Relaxed structures: C2/m TaAs2(10-1) on Fm-3m TaN(100)

3 cells of TaAs2(10-1) on 9 of TaN(100), with [111] along [011]; the film is strained by +2.1% and −4.5% in the plane and +0.8% along its normal. The learned potential PET-MAD placed the film on the substrate, for up to three pairs of terminations. DFT then relaxed up to 6 Å on each side of the interface, with the rest of the substrate held and the rest of the film rigid, and the same atoms of each slab alone.

The interface (48 As, 54 N and 78 Ta atoms), relaxed in r2SCAN+rVV10:
180
Lattice="-9.3095 0 0 -3.1032 -9.3095 0 0 0 40.96" pbc="T T F"
N -9.587 -6.307 6.737
N -6.484 -6.307 6.737
N -3.381 -6.307 6.737
N -9.587 -3.204 6.737
N -6.484 -3.204 6.737
N -3.381 -3.204 6.737
N -6.484 -0.101 6.737
N -3.381 -0.101 6.737
N -0.277 -0.101 6.737
Ta -11.14 -7.862 7.099
Ta -8.037 -7.862 7.099
Ta -4.934 -7.862 7.099
Ta -8.037 -4.759 7.099
Ta -4.934 -4.759 7.099
Ta -1.831 -4.759 7.099
Ta -8.037 -1.655 7.099
Ta -4.934 -1.655 7.099
Ta -1.831 -1.655 7.099
Ta -9.547 -6.285 9.024
Ta -6.444 -6.285 9.024
Ta -3.341 -6.285 9.024
Ta -9.547 -3.182 9.024
Ta -6.444 -3.182 9.024
Ta -3.341 -3.182 9.024
Ta -6.444 -0.079 9.024
Ta -3.341 -0.079 9.024
Ta -0.238 -0.079 9.024
N -11.098 -7.833 9.275
N -7.995 -7.833 9.275
N -4.892 -7.833 9.275
N -7.995 -4.73 9.275
N -4.892 -4.73 9.275
N -1.789 -4.73 9.275
N -7.995 -1.627 9.275
N -4.892 -1.627 9.275
N -1.789 -1.627 9.275
N -9.61 -6.299 11.279
N -6.507 -6.299 11.279
N -3.404 -6.299 11.279
N -9.61 -3.196 11.279
N -6.507 -3.196 11.279
N -3.404 -3.196 11.279
N -6.507 -0.093 11.279
N -3.404 -0.093 11.279
N -0.301 -0.093 11.279
Ta -11.154 -7.848 11.49
Ta -8.05 -7.848 11.49
Ta -4.947 -7.848 11.49
Ta -8.05 -4.745 11.49
Ta -4.947 -4.745 11.49
Ta -1.844 -4.745 11.49
Ta -8.05 -1.641 11.49
Ta -4.947 -1.641 11.49
Ta -1.844 -1.641 11.49
Ta -6.433 -6.315 13.48
Ta -9.521 -6.089 13.481
Ta -9.642 -3.319 13.528
Ta -6.41 -3.055 13.52
Ta -3.381 -3.121 13.478
Ta -3.369 -0.089 13.488
Ta -0.205 -0.017 13.522
N -11.01 -7.722 13.604
Ta -3.458 -6.398 13.556
N -8.13 -1.721 13.617
Ta -6.53 -0.131 13.552
N -8.074 -7.826 13.653
N -1.987 -4.785 13.673
N -7.861 -4.652 13.695
N -4.92 -4.709 13.689
N -1.767 -1.612 13.71
N -4.973 -7.913 13.783
N -4.882 -1.55 13.768
N -9.657 -6.373 15.636
N -6.518 -3.151 15.72
N -3.295 -3.236 15.728
N -9.5 -3.103 15.723
Ta -11.218 -7.946 15.764
N -6.472 -6.246 15.784
N -3.324 -6.216 15.754
Ta -7.934 -1.519 15.783
N -0.377 -0.147 15.763
N -6.399 -0.036 15.77
N -3.365 -0.021 15.787
Ta -8.078 -7.728 15.899
Ta -8.093 -4.783 15.925
Ta -4.941 -4.671 15.922
Ta -1.66 -4.721 15.874
Ta -4.914 -7.803 16.025
Ta -4.856 -1.677 16.023
Ta -1.849 -1.657 15.98
N -11.011 -7.8 17.827
Ta -3.437 -6.303 17.892
Ta -9.6 -6.183 17.89
Ta -3.653 -3.216 17.948
Ta -9.722 -3.072 17.912
N -7.994 -1.533 17.879
Ta -3.319 -9.19 17.977
N -8.08 -7.873 17.971
N -1.943 -4.658 17.983
N -7.986 -4.606 17.983
Ta -6.313 -6.407 18.08
N -5.115 -4.707 18.108
N -5.247 -1.746 18.094
Ta -3.535 -0.283 18.057
N -1.914 -1.622 18.18
N -4.962 -7.961 18.252
Ta -6.441 -0.121 18.717
Ta -6.693 -3.153 18.832
As -11.378 -8.71 20.425
As -8.903 -2.628 20.44
As -9.866 -5.699 20.456
As -4.483 -0.391 20.577
As -6.455 -6.783 20.811
As -5.329 -3.563 20.948
Ta -6.736 -1.483 21.531
Ta -8.794 -7.752 21.645
Ta -7.622 -4.649 21.636
Ta -11.525 -6.755 22.214
Ta -10.425 -3.731 22.223
Ta -9.485 -0.655 22.258
As -4.701 -7.657 22.486
As -2.577 -1.531 22.513
As -3.563 -4.563 22.598
As -10.44 -8.904 23.376
As -9.346 -5.801 23.398
As -8.292 -2.721 23.381
As -7.576 -8.243 23.999
As -6.528 -5.128 24.02
As -5.507 -2.009 23.987
As -3.01 -6.419 24.682
As -1.965 -3.308 24.672
As -0.954 -0.225 24.702
Ta -5.399 -7.301 25.166
Ta -4.367 -4.185 25.189
Ta -3.333 -1.102 25.184
Ta -8.216 -6.261 25.77
Ta -7.181 -3.158 25.77
Ta -6.147 -0.055 25.77
As -10.631 -7.126 26.302
As -9.597 -4.022 26.302
As -8.562 -0.919 26.302
As -7.066 -8.426 26.97
As -6.032 -5.323 26.97
As -4.998 -2.22 26.97
As -4.268 -7.746 27.654
As -3.234 -4.643 27.654
As -2.199 -1.54 27.654
As -10.016 -9.051 28.313
As -8.982 -5.948 28.313
As -7.947 -2.845 28.313
Ta -11.39 -6.808 28.852
Ta -10.356 -3.705 28.852
Ta -9.321 -0.601 28.852
Ta -5.939 -8.867 29.45
Ta -4.904 -5.764 29.45
Ta -3.87 -2.66 29.45
As -7.317 -6.63 29.942
As -6.282 -3.527 29.942
As -5.248 -0.424 29.942
As -3.757 -7.927 30.631
As -2.723 -4.824 30.631
As -1.688 -1.721 30.631
As -10.259 -7.254 31.234
As -9.224 -4.15 31.234
As -8.19 -1.047 31.234
As -6.672 -8.568 32.107
As -5.637 -5.464 32.107
As -4.603 -2.361 32.107
Ta -8.126 -6.303 32.432
Ta -7.091 -3.199 32.432
Ta -6.057 -0.096 32.432
Ta -11.924 -8.376 32.992
Ta -10.889 -5.272 32.992
Ta -9.855 -2.169 32.992
As -4.957 -9.286 33.717
As -3.923 -6.183 33.717
As -2.889 -3.08 33.717
As -9.726 -7.448 34.209
As -8.692 -4.345 34.209
As -7.658 -1.242 34.209

The slab of Fm-3m TaN(100) alone (54 N and 54 Ta atoms), relaxed in r2SCAN+rVV10:
108
Lattice="-9.3095 0 0 -3.1032 -9.3095 0 0 0 25.6" pbc="T T F"
N -9.587 -6.307 7.026
N -6.484 -6.307 7.026
N -3.381 -6.307 7.026
N -9.587 -3.204 7.026
N -6.484 -3.204 7.026
N -3.381 -3.204 7.026
N -6.484 -0.101 7.026
N -3.381 -0.101 7.026
N -0.277 -0.101 7.026
Ta -11.14 -7.862 7.387
Ta -8.037 -7.862 7.387
Ta -4.934 -7.862 7.387
Ta -8.037 -4.759 7.387
Ta -4.934 -4.759 7.387
Ta -1.831 -4.759 7.387
Ta -8.037 -1.655 7.387
Ta -4.934 -1.655 7.387
Ta -1.831 -1.655 7.387
Ta -9.547 -6.285 9.313
Ta -6.444 -6.285 9.313
Ta -3.341 -6.285 9.313
Ta -9.547 -3.182 9.313
Ta -6.444 -3.182 9.313
Ta -3.341 -3.182 9.313
Ta -6.444 -0.079 9.313
Ta -3.341 -0.079 9.313
Ta -0.238 -0.079 9.313
N -11.098 -7.833 9.564
N -7.995 -7.833 9.564
N -4.892 -7.833 9.564
N -7.995 -4.73 9.564
N -4.892 -4.73 9.564
N -1.789 -4.73 9.564
N -7.995 -1.627 9.564
N -4.892 -1.627 9.564
N -1.789 -1.627 9.564
N -9.61 -6.299 11.567
N -6.507 -6.299 11.567
N -3.404 -6.299 11.567
N -9.61 -3.196 11.567
N -6.507 -3.196 11.567
N -3.404 -3.196 11.567
N -6.507 -0.093 11.567
N -3.404 -0.093 11.567
N -0.301 -0.093 11.567
Ta -11.154 -7.848 11.779
Ta -8.05 -7.848 11.779
Ta -4.947 -7.848 11.779
Ta -8.05 -4.745 11.779
Ta -4.947 -4.745 11.779
Ta -1.844 -4.745 11.779
Ta -8.05 -1.641 11.779
Ta -4.947 -1.641 11.779
Ta -1.844 -1.641 11.779
Ta -9.309 -9.198 13.747
Ta -6.203 -9.203 13.746
Ta -3.082 -9.211 13.747
Ta -9.287 -6.109 13.747
Ta -6.201 -6.1 13.747
Ta -3.104 -6.096 13.747
Ta -9.312 -2.991 13.747
Ta -6.191 -3.003 13.747
Ta -3.089 -3.003 13.746
N -7.75 -7.659 14.026
N -4.651 -7.662 14.016
N -10.862 -7.647 14.019
N -4.651 -4.55 14.024
N -1.542 -4.562 14.018
N -7.76 -4.547 14.017
N -7.747 -1.457 14.022
N -4.654 -1.451 14.017
N -1.552 -1.442 14.02
N -9.395 -9.272 16.015
N -6.301 -9.289 16.006
N -3.176 -9.273 16.009
N -9.385 -6.178 16.008
N -6.286 -6.164 16.014
N -3.201 -6.181 16.009
N -9.406 -3.07 16.01
N -6.293 -3.079 16.006
N -3.175 -3.064 16.011
Ta -10.945 -7.709 16.226
Ta -7.829 -7.723 16.232
Ta -4.749 -7.733 16.223
Ta -7.85 -4.612 16.224
Ta -4.728 -4.611 16.231
Ta -1.637 -4.63 16.224
Ta -7.838 -1.522 16.228
Ta -4.748 -1.522 16.223
Ta -1.631 -1.5 16.228
Ta -9.295 -9.188 18.147
Ta -6.188 -9.186 18.145
Ta -3.083 -9.2 18.145
Ta -9.289 -6.097 18.145
Ta -6.194 -6.086 18.147
Ta -3.085 -6.085 18.146
Ta -9.289 -2.985 18.145
Ta -6.183 -2.987 18.145
Ta -3.087 -2.986 18.145
N -10.861 -7.65 18.537
N -7.752 -7.649 18.546
N -4.648 -7.648 18.529
N -7.757 -4.546 18.534
N -4.65 -4.547 18.543
N -1.544 -4.545 18.531
N -7.749 -1.444 18.539
N -4.651 -1.441 18.53
N -1.55 -1.444 18.536

The strained slab of C2/m TaAs2(10-1) alone (48 As and 24 Ta atoms), relaxed in r2SCAN+rVV10:
72
Lattice="-9.3095 0 0 -3.1032 -9.3095 0 0 0 26.88" pbc="T T F"
As -11.052 -8.753 6.554
As -10.018 -5.65 6.554
As -8.983 -2.547 6.554
As -6.528 -6.904 7.054
As -5.494 -3.8 7.055
As -4.459 -0.698 7.054
Ta -8.841 -7.826 7.755
Ta -7.806 -4.723 7.755
Ta -6.772 -1.619 7.755
Ta -2.316 -6.795 8.307
Ta -1.281 -3.692 8.307
Ta -0.247 -0.589 8.308
As -4.797 -7.639 8.656
As -3.763 -4.536 8.656
As -2.728 -1.433 8.656
As -10.498 -8.959 9.498
As -9.464 -5.856 9.498
As -8.43 -2.753 9.498
As -7.698 -8.283 10.146
As -6.663 -5.18 10.146
As -5.629 -2.077 10.146
As -3.099 -6.48 10.807
As -2.065 -3.377 10.807
As -1.031 -0.273 10.807
Ta -5.502 -7.352 11.299
Ta -4.468 -4.249 11.299
Ta -3.433 -1.145 11.299
Ta -8.328 -6.313 11.897
Ta -7.293 -3.21 11.897
Ta -6.259 -0.107 11.897
As -10.743 -7.178 12.429
As -9.709 -4.075 12.429
As -8.675 -0.972 12.429
As -7.179 -8.478 13.097
As -6.144 -5.375 13.097
As -5.11 -2.272 13.097
As -4.38 -7.799 13.781
As -3.346 -4.695 13.781
As -2.312 -1.592 13.781
As -10.128 -9.103 14.441
As -9.094 -6 14.441
As -8.059 -2.897 14.441
Ta -11.502 -6.86 14.98
Ta -10.468 -3.757 14.98
Ta -9.434 -0.654 14.98
Ta -6.051 -8.919 15.578
Ta -5.017 -5.816 15.578
Ta -3.982 -2.713 15.578
As -7.429 -6.683 16.069
As -6.395 -3.579 16.069
As -5.36 -0.476 16.069
As -3.869 -7.979 16.759
As -2.835 -4.876 16.759
As -1.801 -1.773 16.759
As -10.371 -7.306 17.361
As -9.336 -4.203 17.361
As -8.302 -1.099 17.361
As -6.784 -8.62 18.234
As -5.749 -5.517 18.234
As -4.715 -2.413 18.234
Ta -8.238 -6.355 18.56
Ta -7.204 -3.252 18.56
Ta -6.169 -0.148 18.56
Ta -12.036 -8.428 19.12
Ta -11.001 -5.325 19.12
Ta -9.967 -2.222 19.12
As -4.035 -6.236 19.845
As -3.001 -3.132 19.845
As -1.966 -0.029 19.845
As -9.839 -7.5 20.337
As -8.804 -4.397 20.337
As -7.77 -1.294 20.337
